Relaxed structures from a DFT study of these cases:
- a Si dangling bond (backed by two Ge and one O) with added Br near the interface of HfO2/SiO2 on Si0.75Ge0.25(001) strained to Si
- a Si dangling bond (backed by two Ge and one O) near the interface of HfO2/SiO2 on Si0.75Ge0.25(001) strained to Si

They can include metastable forms and reference structures, such as a clean host or a free molecule. Learned potentials proposed many of the starting structures, and made any amorphous part.

A periodic cell (BrGe22H3Hf33O130Si100), relaxed in r2SCAN:
289
Lattice="10.8885 0 0 0 10.8885 0 1.0626 -0.3853 38.1647" pbc="T T T"
O 2.848 2.762 0.074
O 8.289 8.135 0.128
Si 4.043 3.868 0.225
Si 9.458 9.265 0.207
Si 1.594 1.752 0.307
Si 1.905 6.975 0.328
Si 4.023 9.28 0.277
Si 7.205 6.96 0.395
Si 7.518 1.824 0.494
Si 9.159 3.579 0.501
Ge 2.836 0.046 1.489
Si 0.196 8.112 1.522
Si 8.496 0.046 1.634
Si 5.674 2.774 1.602
Ge 5.576 8.13 1.635
Ge 8.299 5.384 1.745
Si 3.041 5.47 1.661
Ge 0.071 2.73 1.77
Si 4.291 1.359 2.918
Si 1.522 9.503 2.944
Ge 1.543 4.179 3.02
Si 9.78 6.779 2.992
Ge 6.997 9.599 2.959
Si 6.908 4.081 3.137
Si 4.311 6.778 3.121
Si 9.757 1.274 3.174
Si 5.598 0.028 4.366
Ge 2.926 2.705 4.359
Si 8.338 2.699 4.426
Si 0.187 5.49 4.445
Si 2.899 8.188 4.367
Ge 8.374 8.152 4.358
Si 5.638 5.452 4.52
Si 0.259 10.823 4.456
Si 6.966 1.352 5.749
Si 1.578 1.345 5.804
Si 4.248 4.081 5.786
Si 9.721 4.08 5.786
Si 1.556 6.84 5.756
Si 7.022 6.817 5.831
Si 4.273 9.536 5.766
Si 9.735 9.506 5.768
Ge 8.35 -0.009 7.133
Ge 5.604 2.7 7.147
Si 2.955 0.026 7.169
Si 0.2 2.716 7.159
Ge 2.897 5.465 7.159
Si 8.396 5.46 7.174
Ge 11.057 8.134 7.17
Si 5.641 8.184 7.169
Si 9.726 1.358 8.527
Si 1.533 4.091 8.548
Ge 6.987 4.106 8.543
Si 4.303 6.806 8.547
Ge 1.557 9.552 8.544
Si 4.283 1.356 8.588
Si 9.712 6.786 8.601
Si 7 9.524 8.56
Si 5.682 0.016 9.934
Si 11.026 -0.01 9.912
Si 2.938 2.781 9.902
Si 5.621 5.456 9.946
Si 8.35 8.172 9.944
Ge 8.349 2.688 9.951
Si 11.085 5.434 9.95
Ge 2.95 8.161 9.957
Si 1.542 1.384 11.135
Si 9.692 4.101 11.288
Si 1.55 6.793 11.33
Si 6.975 6.817 11.291
Si 4.363 9.549 11.288
Si 6.992 1.331 11.399
Si 4.299 4.102 11.36
Si 9.685 9.532 11.355
Ge 2.949 0.095 12.511
Ge 11.047 2.647 12.55
Si 2.967 5.522 12.707
Ge 8.323 5.463 12.698
Si 11.086 8.169 12.684
Si 8.327 -0.035 12.802
Si 5.652 2.72 12.765
Ge 5.672 8.179 12.751
Ge 1.553 4.06 13.89
Si 1.635 9.585 13.88
Si 4.277 1.319 14.079
Si 9.758 1.307 14.071
Si 9.734 6.837 14.082
Si 6.973 4.09 14.168
Si 4.226 6.9 14.19
Ge 7.025 9.511 14.353
Si 2.633 2.492 15.236
Si 10.909 5.2 15.238
Si 0.537 0.166 15.306
Si 8.702 2.955 15.328
Si 3.248 8.759 15.359
Si 5.045 10.406 15.405
Si 5.829 5.748 15.454
Si 8.245 7.822 15.631
O 1.561 1.365 15.748
O 9.808 4.09 15.804
O 7.056 6.738 15.891
H 0.791 5.811 16.342
O 3.064 3.295 16.58
O 8.171 2.181 16.668
O 11.179 10.235 16.712
H 5.284 -0.05 16.812
O 2.466 8.641 16.83
O 5.103 5.406 16.874
O 8.893 8.064 17.126
Si 1.267 9.354 17.687
O 6.48 3.557 18.042
Si 2.593 3.37 18.126
Si 7.857 2.713 18.165
O 1.069 3.967 18.235
O 10.028 5.898 18.163
Si 5.312 4.65 18.279
Si 9.781 7.488 18.366
O 11.213 8.239 18.384
O 2.683 1.891 18.744
O 9.229 3.455 18.657
O 3.828 4.208 18.797
Si 10.503 4.48 18.812
O 1.952 10.257 18.843
O 7.437 1.504 19.128
O 5.945 5.577 19.448
Si 2.061 0.75 19.688
O 9 7.733 19.794
O 0.561 1.275 20.05
O 6.662 10.073 20.144
Si 7.526 0.549 20.416
O 10.731 4.729 20.382
O 9.122 0.26 20.598
O 2.923 0.566 21.037
Si 6.389 5.191 20.962
Si 10.385 1.033 21.216
O 7.833 4.532 21.23
Si 9.197 7.992 21.387
Hf 5.998 8.801 21.476
O 5.287 4.158 21.593
O 6.387 6.663 21.666
O 10.369 8.954 21.741
O 7.071 1.215 21.807
O 3.252 5.757 21.82
Hf 9.717 4.464 21.99
O 4.146 8.231 22.032
O 10.028 2.418 22.06
O 9.325 6.581 22.24
O 7.859 8.573 22.216
O 2.855 3.14 22.322
Si 3.891 4.365 22.348
O 1.549 7.695 22.309
O 11.038 0.28 22.497
Si 3.014 7.185 22.525
O 5.391 10.279 22.738
Hf 3.15 1.033 22.947
O 11.293 4.814 23.302
Hf 0.693 9.234 23.282
O 2.585 9.954 23.449
Hf 7.584 6.64 23.492
Hf 6.58 0.85 23.697
O 4.904 1.959 23.742
O 1.591 1.813 23.889
O 3.841 4.601 24.006
O 6.471 5.01 23.975
Hf 10.435 1.54 24.119
O 8.861 4.865 24.108
O 8.409 1.982 24.164
O 3.348 7.209 24.201
O 5.88 7.619 24.193
Hf 1.846 3.829 24.329
Hf 4.438 9.195 24.287
O 11.462 7.83 24.817
Hf 10.43 6.034 24.89
O 8.731 7.456 24.944
O 10.638 10.601 24.893
Hf 5.04 5.925 25.139
O 6.218 10.148 25.055
O 3.716 0.338 25.215
Hf 7.502 3.608 25.168
O 11.002 3.074 25.415
O 1.381 5.482 25.621
O 6.582 1.674 25.704
Hf 4.543 2.2 25.878
O 2.718 3.012 26.054
O 5.587 4.014 26.087
Hf 2.156 7.319 26.165
O 3.717 8.773 26.187
O 6.7 6.277 26.477
O 3.76 6.028 26.661
O 8.602 9.774 26.679
O 9.792 6 26.764
Hf 6.816 -0.245 26.921
Hf 8.299 7.591 26.941
Hf 10.522 10.42 26.947
O 1.458 0.776 27.006
O 1.284 9.123 27.024
O 7.998 3.763 27.059
Hf 3.022 10.475 27.062
O 9.927 1.454 27.188
Hf 0.944 2.717 27.314
O 4.694 0.891 27.509
O 6.498 8.818 27.724
Hf 6.512 4.922 28.048
O 1.942 6.904 28.223
O 9.978 7.953 28.171
O 7.269 1.136 28.349
O 10.394 3.918 28.353
Hf 8.88 2.501 28.528
O 2.247 3.798 28.471
O 4.908 3.673 28.613
Hf 3.383 5.479 28.645
O 8.027 6.179 28.701
Hf 9.961 5.862 28.904
O 5.227 6.394 29.004
O 2.781 9.715 29.023
O 10.626 10.338 29.031
Hf 0.84 8.517 29.133
Hf 5.6 1.883 29.362
O 0.936 1.873 29.496
O 7.304 3.477 29.554
Hf 5.767 8.332 29.56
O 5.411 10.485 29.818
O 3.734 1.508 30.053
Hf 2.367 2.977 30.35
O 11.071 6.949 30.269
O 9.289 1.893 30.422
O 2.907 5.127 30.531
O 7.387 8.212 30.533
Hf 10.909 0.5 30.735
Hf 3.608 10.358 30.682
O 9.542 4.684 30.877
O 0.936 9.371 31.041
O 4.413 8.477 31.069
O 5.855 2.516 31.391
Hf 7.934 3.26 31.542
O 1.956 0.864 31.754
O 1.06 3.7 31.792
Si 10.584 4.52 32.091
Si 7.716 8.414 32.103
O 3.506 3.394 32.216
O 7.07 4.943 32.214
Hf 11.172 7.884 32.299
O 9.889 0.1 32.423
O 2.399 7.231 32.429
O 9.18 7.855 32.362
O 7.469 9.961 32.478
Hf 2.521 5.201 32.605
Si 4.835 2.617 32.665
O 7.814 1.719 32.769
O 11.242 5.827 32.762
O 6.508 7.599 32.92
O 3.215 9.849 32.872
O 4.268 1.134 33.042
Si 8.419 0.262 33.07
Si 2.755 0.491 33.145
O 4.721 5.959 33.1
O 9.761 3.604 33.189
Si 6.373 5.946 33.239
Hf 4.051 7.967 33.162
O 5.435 3.35 33.995
O 11.198 8.722 34.099
O 1.921 0.803 34.454
O 2.413 5.167 34.568
O 8.29 0.101 34.695
O 7.182 5.828 34.651
Si 9.991 3.463 34.851
O 3.377 7.569 34.995
O 11.513 2.911 35.197
O 8.795 2.549 35.392
O 9.658 4.944 35.388
O 9.235 7.485 35.397
O 3.493 2.554 35.478
Si 5.117 2.829 35.525
Si 10.743 8.133 35.523
Si 1.957 1.986 35.571
Si 8.485 6.063 35.602
Si 2.398 6.405 35.605
Si 7.826 1.278 35.7
O 6.222 1.626 35.659
O 11.784 6.949 35.885
Br 6.041 9.338 36.466
O 5.426 3.819 36.789
O 10.811 9.197 36.781
O 1.845 1.291 37.031
O 2.784 5.806 37.076
O 7.885 5.942 37.108
O 8.178 0.823 37.198
H 10.707 3.633 37.343
O 3.904 7.857 38.062

A periodic cell (BrGe22H3Hf33O130Si100), relaxed in HSE06:
289
Lattice="10.8885 0 0 0 10.8885 0 1.0626 -0.3853 38.1647" pbc="T T T"
O 2.845 2.745 0.102
Si 4.038 3.85 0.242
O 8.288 8.125 0.157
Si 9.457 9.251 0.223
Si 1.593 1.736 0.323
Si 1.903 6.973 0.337
Si 4.014 9.278 0.303
Si 7.202 6.953 0.408
Si 7.509 1.811 0.515
Si 9.145 3.562 0.525
Ge 2.828 0.038 1.518
Si 0.194 8.1 1.537
Si 8.492 0.032 1.645
Si 5.667 2.761 1.622
Ge 5.57 8.121 1.649
Si 3.036 5.461 1.667
Ge 0.063 2.717 1.782
Ge 8.291 5.373 1.762
Si 4.287 1.349 2.936
Ge 1.537 4.171 3.026
Si 9.777 6.767 3.002
Si 1.514 9.491 2.96
Ge 6.993 9.59 2.971
Si 4.305 6.764 3.131
Si 9.751 1.26 3.186
Si 6.899 4.07 3.152
Si 5.594 0.017 4.377
Ge 2.919 2.697 4.367
Si 8.334 2.689 4.432
Ge 8.369 8.14 4.365
Si 2.894 8.177 4.375
Si 5.63 5.442 4.531
Si 0.181 5.479 4.453
Si 0.252 10.811 4.468
Si 1.571 1.336 5.811
Si 6.961 1.343 5.753
Si 4.241 4.072 5.793
Si 9.715 4.069 5.791
Si 1.55 6.83 5.76
Si 7.016 6.807 5.838
Si 4.267 9.526 5.772
Si 9.728 9.496 5.775
Ge 8.344 -0.018 7.135
Ge 5.598 2.69 7.149
Si 2.951 0.017 7.171
Si 11.083 2.707 7.162
Si 8.392 5.45 7.176
Ge 2.89 5.457 7.162
Ge 11.051 8.123 7.173
Si 5.636 8.175 7.172
Si 9.722 1.349 8.527
Si 1.526 4.082 8.549
Ge 6.982 4.097 8.543
Si 4.299 6.798 8.546
Ge 1.552 9.544 8.544
Si 4.277 1.346 8.59
Si 9.706 6.775 8.602
Si 6.994 9.515 8.56
Si 5.678 0.007 9.932
Si 11.02 -0.019 9.908
Si 2.933 2.774 9.898
Si 5.615 5.448 9.942
Si 11.081 5.425 9.948
Si 8.345 8.164 9.94
Ge 8.344 2.679 9.95
Ge 2.946 8.154 9.956
Si 1.536 1.376 11.125
Si 9.688 4.094 11.283
Si 1.545 6.785 11.326
Si 6.967 6.811 11.28
Si 4.361 9.542 11.285
Si 9.68 9.524 11.348
Si 6.985 1.322 11.396
Si 4.293 4.095 11.353
Ge 2.945 0.09 12.501
Ge 11.041 2.637 12.541
Si 2.966 5.519 12.698
Ge 8.317 5.459 12.685
Ge 5.67 8.171 12.745
Si 11.08 8.162 12.674
Si 8.323 -0.045 12.793
Si 5.644 2.713 12.756
Ge 1.551 4.056 13.874
Si 1.631 9.576 13.866
Si 4.272 1.314 14.069
Si 9.751 1.298 14.061
Si 6.967 4.086 14.15
Si 9.725 6.833 14.068
Si 4.225 6.894 14.184
Ge 7.022 9.502 14.343
Si 2.626 2.486 15.224
Si 10.897 5.193 15.215
Si 0.534 0.159 15.288
Si 8.69 2.951 15.309
Si 3.246 8.755 15.342
Si 5.832 5.742 15.444
Si 5.041 10.398 15.385
Si 8.242 7.815 15.624
O 1.553 1.36 15.718
O 9.794 4.085 15.77
O 7.055 6.732 15.876
H 0.769 5.798 16.327
O 3.046 3.284 16.571
O 8.156 2.188 16.651
O 11.185 10.235 16.696
H 5.279 -0.062 16.793
O 2.47 8.646 16.815
O 5.117 5.388 16.864
O 8.892 8.056 17.116
Si 1.272 9.358 17.67
Si 2.581 3.371 18.115
O 6.466 3.535 18.055
Si 7.855 2.709 18.152
O 1.063 3.975 18.231
O 10.037 5.907 18.165
Si 5.309 4.638 18.273
Si 9.787 7.494 18.357
O 11.216 8.246 18.365
O 9.219 3.468 18.629
O 2.662 1.897 18.742
O 3.819 4.206 18.777
Si 10.497 4.483 18.804
O 1.955 10.26 18.827
O 7.462 1.493 19.115
O 5.937 5.562 19.445
Si 2.051 0.748 19.678
O 9.016 7.745 19.788
O 11.436 1.253 20.047
O 6.655 10.075 20.133
Si 7.521 0.545 20.408
O 10.709 4.711 20.376
O 9.112 0.252 20.611
O 2.913 0.575 21.026
Si 6.374 5.188 20.961
Si 10.377 1.025 21.217
O 7.814 4.533 21.243
Si 9.193 7.986 21.384
Hf 5.99 8.797 21.459
O 5.268 4.166 21.595
O 6.369 6.66 21.659
O 7.057 1.212 21.794
O 3.238 5.766 21.831
O 10.353 8.944 21.773
Hf 9.702 4.46 21.988
O 4.145 8.233 22.034
O 10.024 2.41 22.058
O 9.31 6.572 22.228
O 7.846 8.557 22.198
O 2.846 3.153 22.331
O 1.551 7.711 22.313
Si 3.878 4.376 22.355
O 11.032 0.278 22.498
Si 3.011 7.196 22.531
O 5.408 10.261 22.739
Hf 3.129 1.04 22.935
O 11.268 4.806 23.308
Hf 0.693 9.24 23.291
O 2.589 9.964 23.445
Hf 7.571 6.638 23.485
Hf 6.573 0.851 23.686
O 4.885 1.94 23.733
O 1.578 1.824 23.878
O 3.833 4.608 24.009
O 6.463 5.014 23.985
Hf 10.43 1.547 24.113
O 8.847 4.868 24.105
O 8.399 1.988 24.162
O 3.344 7.219 24.203
O 5.873 7.614 24.201
Hf 1.836 3.835 24.335
Hf 4.438 9.2 24.289
O 11.455 7.834 24.821
Hf 10.418 6.038 24.888
O 8.72 7.444 24.941
O 10.636 10.616 24.897
Hf 5.036 5.924 25.149
O 6.214 10.159 25.057
O 3.707 0.335 25.228
Hf 7.49 3.612 25.174
O 11 3.068 25.418
O 1.37 5.49 25.612
O 6.568 1.683 25.686
Hf 4.532 2.192 25.866
O 2.708 3.011 26.049
O 5.577 4.013 26.091
Hf 2.149 7.322 26.169
O 3.704 8.778 26.186
O 6.692 6.275 26.487
O 3.748 6.034 26.666
O 8.604 9.772 26.68
O 9.783 6.004 26.764
Hf 6.819 -0.242 26.919
Hf 8.297 7.586 26.942
O 1.456 0.776 27.018
O 1.279 9.126 27.033
Hf 10.523 10.43 26.95
O 7.981 3.761 27.067
Hf 3.017 10.474 27.073
O 9.928 1.459 27.203
Hf 0.937 2.715 27.32
O 4.69 0.902 27.508
O 6.504 8.827 27.731
Hf 6.508 4.926 28.057
O 1.935 6.904 28.224
O 9.974 7.942 28.177
O 7.259 1.145 28.342
O 10.386 3.92 28.356
Hf 8.872 2.506 28.534
O 2.243 3.794 28.475
O 4.908 3.686 28.632
Hf 3.378 5.478 28.648
O 8.025 6.182 28.702
Hf 9.958 5.866 28.904
O 5.216 6.405 29.006
O 2.777 9.714 29.035
O 10.624 10.334 29.03
Hf 0.833 8.517 29.136
Hf 5.595 1.887 29.363
O 0.93 1.875 29.512
O 7.299 3.474 29.565
Hf 5.769 8.34 29.565
O 5.403 10.487 29.811
O 3.733 1.51 30.059
O 11.065 6.948 30.271
O 9.275 1.883 30.421
Hf 2.364 2.979 30.355
O 2.896 5.119 30.531
O 7.383 8.226 30.544
Hf 10.9 0.496 30.737
Hf 3.609 10.365 30.688
O 9.546 4.663 30.901
O 0.914 9.366 31.043
O 4.422 8.491 31.078
O 5.858 2.506 31.403
Hf 7.933 3.254 31.552
O 1.954 0.851 31.759
O 1.07 3.698 31.807
Si 10.592 4.508 32.11
Si 7.721 8.418 32.11
O 3.514 3.399 32.212
O 7.073 4.934 32.236
Hf 11.17 7.877 32.305
O 9.89 0.106 32.429
O 2.407 7.229 32.432
O 9.182 7.858 32.361
O 7.478 9.961 32.495
Hf 2.525 5.201 32.609
Si 4.833 2.613 32.67
O 7.824 1.718 32.78
O 11.251 5.822 32.76
O 6.52 7.597 32.926
O 3.218 9.851 32.874
O 4.256 1.134 33.041
Si 8.425 0.263 33.082
Si 2.75 0.487 33.15
O 4.735 5.968 33.111
O 9.786 3.599 33.219
Hf 4.055 7.966 33.164
Si 6.384 5.949 33.251
O 5.421 3.337 34.007
O 11.19 8.708 34.109
O 1.921 0.802 34.459
O 2.423 5.178 34.571
O 8.296 0.1 34.706
O 7.192 5.833 34.662
Si 10.006 3.455 34.877
O 3.386 7.575 34.997
O 11.525 2.903 35.231
O 8.816 2.533 35.409
O 9.655 4.93 35.415
O 9.247 7.469 35.416
O 3.498 2.533 35.498
Si 5.119 2.813 35.537
Si 10.749 8.123 35.536
Si 1.963 1.969 35.589
Si 8.49 6.055 35.62
Si 2.412 6.412 35.608
Si 7.836 1.274 35.713
O 6.235 1.624 35.66
O 11.8 6.952 35.892
Br 6.015 9.363 36.503
O 5.423 3.792 36.809
O 10.812 9.18 36.8
O 1.857 1.265 37.043
O 2.796 5.817 37.079
O 7.883 5.942 37.121
O 8.172 0.826 37.214
H 10.684 3.608 37.364
O 3.894 7.862 38.09
